Relaxed surfaces of TaMo (Pm-3m)

Miller indices refer to the conventional cell with roughly a = 3.2 Å. A slab's termination, or an adsorbate's site, needn't be the most stable one. Unless it was free, the lattice is the bulk crystal's, which may come from another functional.

A (110) slab (7 Mo and 7 Ta atoms), relaxed in r2SCAN:
14
Lattice="3.2152 0 0 0 4.5469 0 0 0 28.5408" pbc="T T F"
Mo 1.608 0 7.458
Ta 0 2.273 7.525
Ta 0 0 9.708
Mo 1.608 2.273 9.705
Mo 1.608 0 11.99
Ta 0 2.273 11.999
Ta 0 0 14.27
Mo 1.608 2.273 14.27
Ta 0 2.273 16.542
Mo 1.608 0 16.551
Ta 0 0 18.833
Mo 1.608 2.273 18.836
Ta 0 2.273 21.016
Mo 1.608 0 21.082

A (211) slab (12 Mo and 12 Ta atoms), relaxed in r2SCAN:
24
Lattice="4.5469 0 0 0 5.5688 0 0 0 29.3384" pbc="T T F"
Ta 0 1.747 7.632
Mo 0 4.578 7.583
Mo 2.273 2.779 8.732
Ta 2.273 5.559 8.758
Mo 0 0.926 10.062
Ta 0 3.711 10.058
Ta 2.273 1.849 11.395
Mo 2.273 4.63 11.385
Mo 0 2.784 12.695
Ta 0 5.566 12.697
Mo 2.273 0.931 14.013
Ta 2.273 3.717 14.016
Ta 0 1.852 15.322
Mo 0 4.638 15.326
Ta 2.273 0.002 16.641
Mo 2.273 2.785 16.643
Ta 0 3.719 17.944
Mo 0 0.939 17.953
Ta 2.273 1.857 19.281
Mo 2.273 4.643 19.277
Ta 0 0.01 20.581
Mo 0 2.79 20.607
Ta 2.273 3.822 21.706
Mo 2.273 0.991 21.755

A (310) slab (15 Mo and 15 Ta atoms), relaxed in r2SCAN:
30
Lattice="3.2152 0 0 0 10.1672 0 0 0 29.1341" pbc="T T F"
Mo 1.608 9.157 7.63
Ta 0 4.152 7.652
Ta 0 0.929 8.449
Mo 1.608 6.07 8.437
Mo 1.608 3.053 9.432
Ta 0 8.13 9.475
Ta 0 5.08 10.524
Mo 1.608 10.165 10.482
Ta 0 2.027 11.52
Mo 1.608 7.105 11.519
Mo 1.608 4.057 12.528
Ta 0 9.139 12.528
Mo 1.608 1.013 13.546
Ta 0 6.099 13.564
Ta 0 3.05 14.567
Mo 1.608 8.134 14.567
Ta 0 0.001 15.57
Mo 1.608 5.087 15.588
Mo 1.608 2.044 16.606
Ta 0 7.129 16.607
Ta 0 4.074 17.615
Mo 1.608 9.162 17.615
Ta 0 1.021 18.61
Mo 1.608 6.102 18.652
Mo 1.608 3.047 19.702
Ta 0 8.138 19.659
Mo 1.608 0.031 20.698
Ta 0 5.171 20.685
Ta 0 1.949 21.482
Mo 1.608 7.11 21.504

A (320) slab (30 Mo and 30 Ta atoms), relaxed in r2SCAN:
60
Lattice="3.2152 0 0 0 23.1849 0 0 0 28.2759" pbc="T T F"
Ta 0 0.185 7.669
Mo 1.608 2.256 7.959
Mo 1.608 13.946 8.088
Ta 0 4.479 8.447
Ta 0 16.022 8.426
Mo 1.608 6.675 8.807
Mo 1.608 18.24 8.786
Ta 0 20.395 9.223
Ta 0 8.875 9.26
Mo 1.608 11.07 9.605
Mo 1.608 22.73 9.64
Ta 0 13.354 10.112
Ta 0 1.804 10.181
Mo 1.608 4.04 10.592
Mo 1.608 15.604 10.596
Ta 0 6.254 11.027
Ta 0 17.832 11.034
Mo 1.608 8.484 11.434
Mo 1.608 20.037 11.417
Ta 0 10.684 11.87
Ta 0 22.271 11.895
Mo 1.608 12.898 12.334
Mo 1.608 1.323 12.364
Ta 0 3.565 12.826
Ta 0 15.141 12.82
Mo 1.608 5.812 13.255
Mo 1.608 17.394 13.267
Ta 0 8.045 13.708
Ta 0 19.632 13.696
Mo 1.608 10.263 14.137
Mo 1.608 21.84 14.139
Ta 0 0.872 14.568
Ta 0 12.47 14.58
Mo 1.608 3.105 15.02
Mo 1.608 14.708 15.009
Ta 0 5.352 15.45
Ta 0 16.961 15.456
Mo 1.608 7.594 15.911
Mo 1.608 19.204 15.942
Ta 0 9.831 16.381
Ta 0 21.418 16.406
Mo 1.608 0.433 16.842
Mo 1.608 12.065 16.859
Ta 0 2.663 17.249
Ta 0 14.27 17.242
Mo 1.608 4.877 17.684
Mo 1.608 16.498 17.68
Ta 0 7.113 18.095
Ta 0 18.748 18.164
Mo 1.608 9.372 18.636
Mo 1.608 21.032 18.671
Ta 0 0.042 19.016
Ta 0 11.707 19.053
Mo 1.608 2.243 19.469
Mo 1.608 13.862 19.49
Ta 0 4.438 19.828
Ta 0 16.08 19.85
Mo 1.608 18.156 20.188
Mo 1.608 6.661 20.317
Ta 0 8.733 20.607

A (320) slab (15 Mo and 15 Ta atoms), relaxed in r2SCAN with the first 12 atoms held:
30
Lattice="3.2152 0 0 0 11.5924 0 0 0 27.83" pbc="T T F"
Mo 1.608 8.471 11.463
Ta 0 10.701 11.909
Mo 1.608 1.338 12.354
Ta 0 3.567 12.8
Mo 1.608 5.796 13.246
Ta 0 8.026 13.692
Mo 1.608 10.255 14.138
Ta 0 0.892 14.584
Mo 1.608 3.121 15.03
Ta 0 5.35 15.476
Mo 1.608 7.58 15.921
Ta 0 9.809 16.367
Ta 0 0.18 7.66
Mo 1.608 2.246 7.938
Ta 0 4.469 8.42
Mo 1.608 6.666 8.782
Ta 0 8.827 9.255
Mo 1.608 11.143 9.643
Ta 0 1.809 10.165
Mo 1.608 4.04 10.567
Ta 0 6.246 11.014
Mo 1.608 0.434 16.835
Ta 0 2.649 17.247
Mo 1.608 4.885 17.688
Ta 0 7.14 18.163
Mo 1.608 9.421 18.64
Ta 0 0.013 18.998
Mo 1.608 2.216 19.458
Ta 0 4.447 19.847
Mo 1.608 6.532 20.181

A (221) slab (28 Mo and 28 Ta atoms), relaxed in r2SCAN:
56
Lattice="4.5469 0 0 0 13.6408 0 0 0 29.9041" pbc="T T F"
Ta 0 0.089 7.728
Mo 2.273 1.57 8.082
Mo 0 8.41 8.235
Ta 0 3.043 8.603
Ta 2.273 9.918 8.62
Mo 2.273 4.575 9.069
Mo 0 11.352 9.077
Ta 0 6.04 9.616
Ta 2.273 12.899 9.56
Mo 2.273 7.583 10.016
Mo 0 0.766 10.146
Ta 2.273 2.29 10.661
Ta 0 9.093 10.679
Mo 0 3.804 11.183
Mo 2.273 10.602 11.178
Ta 2.273 5.314 11.717
Ta 0 12.126 11.74
Mo 2.273 -0.001 12.274
Mo 0 6.82 12.25
Ta 0 1.52 12.824
Ta 2.273 8.334 12.808
Mo 2.273 3.04 13.346
Mo 0 9.852 13.344
Ta 0 4.548 13.878
Ta 2.273 11.367 13.886
Mo 2.273 6.062 14.408
Mo 0 12.886 14.419
Ta 2.273 0.759 14.946
Ta 0 7.577 14.958
Mo 0 2.274 15.496
Mo 2.273 9.091 15.486
Ta 2.273 3.788 16.026
Ta 0 10.61 16.018
Mo 0 5.296 16.558
Mo 2.273 12.125 16.56
Ta 0 0.002 17.096
Ta 2.273 6.816 17.08
Mo 0 8.337 17.631
Mo 2.273 1.516 17.654
Ta 0 3.022 18.187
Ta 2.273 9.851 18.164
Mo 2.273 4.532 18.721
Mo 0 11.375 18.726
Ta 0 6.046 19.243
Ta 2.273 12.884 19.225
Mo 2.273 7.57 19.758
Mo 0 0.753 19.888
Ta 2.273 2.296 20.288
Ta 0 9.078 20.344
Mo 0 3.761 20.835
Mo 2.273 10.625 20.827
Ta 2.273 5.293 21.301
Ta 0 12.058 21.285
Mo 2.273 13.567 21.669
Mo 0 6.766 21.822
Ta 2.273 8.247 22.176

A (210) slab (22 Mo and 22 Ta atoms), relaxed in r2SCAN:
44
Lattice="3.2152 0 0 0 14.3786 0 0 0 30.7165" pbc="T T F"
Ta 0 0.138 7.683
Mo 1.608 2.157 8.212
Mo 1.608 9.343 8.34
Ta 0 4.304 8.932
Ta 0 11.402 8.877
Mo 1.608 6.433 9.528
Mo 1.608 13.661 9.576
Ta 0 8.605 10.312
Ta 0 1.464 10.374
Mo 1.608 3.622 11.04
Mo 1.608 10.774 11.014
Ta 0 5.745 11.734
Ta 0 12.937 11.764
Mo 1.608 0.714 12.488
Mo 1.608 7.895 12.47
Ta 0 2.883 13.226
Ta 0 10.056 13.192
Mo 1.608 5.046 13.916
Mo 1.608 12.208 13.912
Ta 0 7.194 14.639
Ta 0 14.37 14.629
Mo 1.608 2.157 15.358
Mo 1.608 9.346 15.358
Ta 0 4.322 16.087
Ta 0 11.499 16.078
Mo 1.608 6.484 16.805
Mo 1.608 13.646 16.801
Ta 0 1.43 17.491
Ta 0 8.636 17.524
Mo 1.608 3.6 18.228
Mo 1.608 10.798 18.246
Ta 0 5.755 18.952
Ta 0 12.947 18.983
Mo 1.608 0.692 19.676
Mo 1.608 7.918 19.703
Ta 0 2.849 20.343
Ta 0 10.087 20.404
Mo 1.608 5.031 21.141
Mo 1.608 12.26 21.188
Ta 0 0.01 21.785
Ta 0 7.29 21.839
Mo 1.608 9.349 22.376
Mo 1.608 2.157 22.505
Ta 0 4.175 23.033
